Relaxed structures from a DFT study of these cases:
- cleavage on the (110) plane of AuAl2 (Fm-3m); fluorite-type structure
- the (110) surface of AuAl2 (Fm-3m); fluorite-type structure, cut between atomic planes 2.12 Å apart, with Au and Al outermost on both sides

They can include metastable forms, forms that only their symmetry keeps from distorting, and reference structures, such as a clean host or a free molecule. Many lattices were held, and may come from another functional. Learned potentials proposed many of the starting structures, and made any amorphous part.

A slab (16 Al and 8 Au atoms), relaxed in r2SCAN with the first 9 atoms held:
24
Lattice="4.2466 0 0 0 6.0056 0 0 0 29.5" pbc="T T F"
Al 0 1.501 12.62
Au 2.123 3.003 12.62
Al 0 4.504 12.62
Au 0 0 14.743
Al 2.123 1.501 14.743
Al 2.123 4.504 14.743
Al 0 1.501 16.866
Au 2.123 3.003 16.866
Al 0 4.504 16.866
Au 4.242 0.008 6.39
Al 2.119 1.312 6.351
Al 4.244 1.516 8.44
Au 2.12 2.945 8.36
Al 4.244 4.45 8.392
Al 2.122 1.481 10.537
Al 2.122 4.492 10.461
Au 4.245 5.998 10.499
Al 2.127 4.501 18.947
Au 0.002 0.005 19.002
Al 2.126 1.516 18.965
Au 2.141 3.02 21.126
Al 0.016 1.491 21.16
Al 0.016 4.513 21.153
Al 2.142 5.992 21.985

A slab (16 Al and 8 Au atoms), relaxed in r2SCAN with the first 6 atoms held:
24
Lattice="4.2466 0 0 0 6.0056 0 0 0 27.4" pbc="T T F"
Al 0 1.501 12.62
Au 2.123 3.003 12.62
Al 0 4.504 12.62
Au 0 0 14.743
Al 2.123 1.501 14.743
Al 2.123 4.504 14.743
Au 0 0 6.314
Al 2.123 1.492 6.266
Al 2.123 4.514 6.266
Al 0 1.513 8.384
Au 2.123 3.003 8.398
Al 0 4.493 8.384
Au 0 0 10.496
Al 2.123 1.489 10.508
Al 2.123 4.516 10.508
Al 0 1.513 16.855
Au 2.123 3.003 16.866
Al 0 4.492 16.855
Au 0 0 18.967
Al 2.123 1.489 18.977
Al 2.123 4.516 18.977
Au 2.123 3.003 21.045
Al 0 1.519 21.089
Al 0 4.486 21.089

A slab (32 Al and 16 Au atoms), relaxed in r2SCAN with the first 12 atoms held:
48
Lattice="4.2466 0 0 0 12.0111 0 0 0 27.4" pbc="T T F"
Al 0 1.501 12.62
Au 2.123 3.003 12.62
Al 0 4.504 12.62
Al 0 7.507 12.62
Au 2.123 9.008 12.62
Al 0 10.51 12.62
Au 0 0 14.743
Al 2.123 1.501 14.743
Al 2.123 4.504 14.743
Au 0 6.006 14.743
Al 2.123 7.507 14.743
Al 2.123 10.51 14.743
Au 0 0 6.31
Al 2.123 1.492 6.264
Al 2.123 4.513 6.264
Au 0 6.006 6.31
Al 2.123 7.498 6.264
Al 2.123 10.519 6.264
Al 0 1.511 8.382
Au 2.123 3.003 8.395
Al 0 4.494 8.382
Al 0 7.517 8.382
Au 2.123 9.008 8.395
Al 0 10.5 8.382
Au 0 0 10.496
Al 2.123 1.492 10.506
Al 2.123 4.514 10.506
Au 0 6.006 10.496
Al 2.123 7.498 10.506
Al 2.123 10.519 10.506
Al 0 1.511 16.857
Au 2.123 3.003 16.867
Al 0 4.495 16.857
Al 0 7.516 16.857
Au 2.123 9.008 16.867
Al 0 10.5 16.857
Au 0 0 18.968
Al 2.123 1.491 18.981
Al 2.123 4.514 18.981
Au 0 6.006 18.968
Al 2.123 7.497 18.981
Al 2.123 10.52 18.981
Al 0 1.511 21.099
Au 2.123 3.003 21.053
Al 0 4.495 21.099
Al 0 7.516 21.099
Au 2.123 9.008 21.053
Al 0 10.501 21.099

A slab (32 Al and 16 Au atoms), relaxed in r2SCAN with the first 12 atoms held:
48
Lattice="4.2466 0 0 0 12.0111 0 0 0 27.4" pbc="T T F"
Al 0.001 1.502 12.62
Au 2.124 3.003 12.62
Al 0.001 4.505 12.62
Al 0.001 7.508 12.62
Au 2.124 9.009 12.62
Al 0.001 10.51 12.62
Au 0.001 0.001 14.743
Al 2.124 1.502 14.743
Al 2.124 4.505 14.743
Au 0.001 6.006 14.743
Al 2.124 7.508 14.743
Al 2.124 10.51 14.743
Au 0.001 0.038 6.319
Al 2.124 1.54 6.252
Al 2.124 4.471 6.252
Au 0.001 5.976 6.316
Al 2.124 7.447 6.288
Al 2.124 10.579 6.291
Al 0.001 1.521 8.396
Au 2.124 3.006 8.427
Al 0.001 4.491 8.392
Al 0.001 7.519 8.377
Au 2.124 9.011 8.369
Al 0.001 10.504 8.378
Al 2.124 1.48 10.518
Al 2.124 4.529 10.52
Au 0.001 6.016 10.495
Al 2.124 7.509 10.498
Al 2.124 10.512 10.498
Au 0.001 12.004 10.498
Al 0.001 1.524 16.845
Al 0.001 10.486 16.843
Au 2.124 3.011 16.865
Al 0.001 4.504 16.865
Al 0.001 7.506 16.864
Au 2.124 8.999 16.867
Au 0.001 12.009 18.936
Al 2.124 1.483 18.967
Al 2.124 4.511 18.985
Au 0.001 6.004 18.994
Al 2.124 7.497 18.986
Al 2.124 10.524 18.971
Au 2.124 2.966 21.044
Au 2.124 9.04 21.047
Al 0.001 1.464 21.111
Al 0.001 4.436 21.072
Al 0.001 7.569 21.075
Al 0.001 10.545 21.111
